Relaxed crystal structures

LiLa5Si4ON10 (P1), relaxed in r2SCAN:
{"group": "P1", "cell": {"a": 5.748, "b": 6.537, "c": 8.35, "alpha": 103.19, "beta": 107.42, "gamma": 94.63}, "sites": [["Li", "1a", -0.0368, 0.0009, -0.0231], ["La", "1a", 0.0023, 0.4881, 0.9977], ["La", "1a", 0.2199, 0.275, 0.3794], ["La", "1a", 0.4185, 0.1406, 0.8415], ["La", "1a", 0.5939, 0.8395, 0.1728], ["La", "1a", 0.7877, 0.7246, 0.6337], ["Si", "1a", 0.1281, 0.7864, 0.4167], ["Si", "1a", 0.3345, 0.6398, 0.7683], ["Si", "1a", 0.6804, 0.3527, 0.2504], ["Si", "1a", 0.8848, 0.2034, 0.6024], ["O", "1a", 0.2486, 0.8662, 0.281], ["N", "1a", -0.0033, 0.9939, 0.4965], ["N", "1a", 0.1473, 0.3966, 0.7079], ["N", "1a", 0.2082, 0.8168, 0.8945], ["N", "1a", 0.3344, 0.7055, 0.5751], ["N", "1a", 0.382, 0.3751, 0.1424], ["N", "1a", 0.6408, 0.6447, 0.8799], ["N", "1a", 0.6777, 0.2955, 0.4461], ["N", "1a", 0.791, 0.1266, 0.7582], ["N", "1a", 0.7939, 0.1624, 0.1266], ["N", "1a", 0.8871, 0.5848, 0.2961]]}

La2Si3O9 (P63/m), relaxed in PBE0:
{"group": "P6_3/m", "cell": {"a": 6.827, "c": 10.242}, "sites": [["La", "4f", "1/3", "2/3", 0.0105], ["Si", "6h", 0.2617, 0.0167, 0.25], ["O", "6h", 0.0142, 0.7855, 0.25], ["O", "12i", 0.0177, 0.6239, 0.6189]]}

La3Si6N11 (P4bm), relaxed in r2SCAN:
{"group": "P4bm", "cell": {"a": 10.197, "c": 4.85}, "sites": [["La", "2a", 0, 0, 0], ["La", "4c", 0.181, 0.681, 0.0132], ["Si", "4c", 0.3833, 0.8833, 0.0442], ["Si", "8d", 0.0783, 0.2094, 0.5344], ["N", "2b", 0.5, 0, 0.0696], ["N", "4c", 0.3463, 0.8463, 0.6981], ["N", "8d", 0.0744, 0.233, 0.1817], ["N", "8d", 0.0799, 0.822, 0.6406]]}

CaLa4Si3O13 (P-3), relaxed in r2SCAN:
{"group": "P-3", "cell": {"a": 9.652, "c": 7.161}, "sites": [["Ca", "2d", "1/3", "2/3", 0.0115], ["La", "2d", "1/3", "2/3", 0.51], ["La", "6g", 0.0154, 0.7693, 0.2459], ["Si", "6g", 0.0296, 0.6261, 0.7539], ["O", "2c", 0, 0, 0.2716], ["O", "6g", 0.0729, 0.7565, 0.9204], ["O", "6g", 0.0973, 0.7335, 0.5624], ["O", "6g", 0.1285, 0.5315, 0.7769], ["O", "6g", 0.1626, 0.4916, 0.2514]]}
